Relaxed structures: Im-3m Ta(110) on P63mc CuI(10-10)

8 cells of Ta(110) on 2 of CuI(10-10), with [3-31] along [0001]; the film is strained by +0.1% and −4.5% in the plane and +2.2% along its normal. The learned potential PET-MAD placed the film on the substrate, for up to three pairs of terminations. DFT then relaxed up to 6 Å on each side of the interface, with the rest of the substrate held and the rest of the film rigid, and the same atoms of each slab alone.

The interface (Cu20I20Ta40), relaxed in r2SCAN+rVV10:
80
Lattice="0 6.9639 0 -8.4318 0 0 0 0 40.96" pbc="T T F"
I -4.365 4.54 6.509
I -0.149 4.54 6.509
I -6.789 1.147 7.771
I -2.573 1.147 7.771
Cu -6.469 3.825 7.784
Cu -2.253 3.825 7.784
Cu -4.743 6.647 7.832
Cu -0.527 6.647 7.832
Cu -6.25 0.07 10.046
Cu -2.034 0.07 10.046
I -6.33 4.436 10.294
I -2.114 4.436 10.294
I -4.216 0.901 11.455
I 0 0.901 11.455
Cu -4.216 3.484 11.455
Cu 0 3.484 11.455
Cu -4.216 0.002 13.889
Cu 0 0.002 13.889
I -4.216 4.383 13.889
I 0 4.383 13.889
I -6.324 0.901 15.106
I -2.108 0.901 15.106
Cu -6.324 3.484 15.106
Cu -2.108 3.484 15.106
Cu -6.324 0.002 17.54
Cu -2.108 0.002 17.54
I -6.324 4.383 17.54
I -2.108 4.383 17.54
Cu -4.215 3.268 18.44
Cu -0.007 3.307 18.554
I -0.006 0.795 18.829
I -4.218 0.795 18.851
I -4.275 4.372 20.972
I -8.198 4.293 21.061
I -2.103 0.995 22.57
I -6.793 0.806 22.654
Cu -3.066 3.59 23.093
Cu -6.276 4.298 23.054
Cu -0.96 5.039 23.125
Cu -4.148 5.943 23.073
Ta -0.361 0.451 24.924
Ta -3.614 1.349 25.046
Ta -6.724 2.281 25.07
Ta -1.435 3.083 25.09
Ta -2.516 5.681 25.111
Ta -5.694 6.572 25.081
Ta -4.629 3.983 25.168
Ta -7.785 4.832 25.187
Ta -7.256 0.031 27.445
Ta -1.987 0.903 27.422
Ta -8.316 2.647 27.443
Ta -5.16 1.8 27.469
Ta -3.022 3.494 27.457
Ta -6.206 4.393 27.49
Ta -0.948 5.283 27.458
Ta -4.095 6.138 27.453
Ta -0.409 0.465 29.838
Ta -3.571 1.336 29.838
Ta -6.733 2.206 29.838
Ta -1.463 3.077 29.838
Ta -4.625 3.947 29.838
Ta -7.787 4.818 29.838
Ta -2.517 5.688 29.838
Ta -5.679 6.559 29.838
Ta -7.259 0.032 32.241
Ta -1.989 0.903 32.241
Ta -5.151 1.773 32.241
Ta -8.313 2.644 32.241
Ta -3.043 3.514 32.241
Ta -6.205 4.385 32.241
Ta -0.935 5.255 32.241
Ta -4.097 6.126 32.241
Ta -0.411 0.468 34.499
Ta -3.573 1.339 34.499
Ta -6.734 2.209 34.499
Ta -1.465 3.08 34.499
Ta -4.627 3.95 34.499
Ta -7.788 4.821 34.499
Ta -2.519 5.691 34.499
Ta -5.681 6.562 34.499

The strained slab of Im-3m Ta(110) alone (Ta40), relaxed in r2SCAN+rVV10:
40
Lattice="0 6.9639 0 -8.4318 0 0 0 0 22.4" pbc="T T F"
Ta -0.409 0.485 6.51
Ta -3.571 1.355 6.51
Ta -6.733 2.226 6.51
Ta -1.463 3.096 6.51
Ta -4.625 3.967 6.51
Ta -7.787 4.837 6.51
Ta -2.517 5.708 6.51
Ta -5.679 6.578 6.51
Ta -7.26 0.049 8.833
Ta -1.99 0.92 8.833
Ta -5.152 1.791 8.833
Ta -8.314 2.661 8.833
Ta -3.044 3.531 8.833
Ta -6.206 4.402 8.833
Ta -0.936 5.272 8.833
Ta -4.098 6.143 8.833
Ta -0.409 0.485 11.201
Ta -3.571 1.355 11.201
Ta -6.733 2.226 11.201
Ta -1.463 3.096 11.201
Ta -4.625 3.967 11.201
Ta -7.787 4.837 11.201
Ta -2.517 5.708 11.201
Ta -5.679 6.578 11.201
Ta -7.26 0.052 13.604
Ta -1.99 0.922 13.604
Ta -5.152 1.793 13.604
Ta -8.314 2.663 13.604
Ta -3.044 3.534 13.604
Ta -6.206 4.404 13.604
Ta -0.936 5.275 13.604
Ta -4.098 6.145 13.604
Ta -0.411 0.488 15.863
Ta -3.573 1.358 15.863
Ta -6.735 2.229 15.863
Ta -1.465 3.099 15.863
Ta -4.627 3.97 15.863
Ta -7.789 4.84 15.863
Ta -2.519 5.711 15.863
Ta -5.681 6.581 15.863
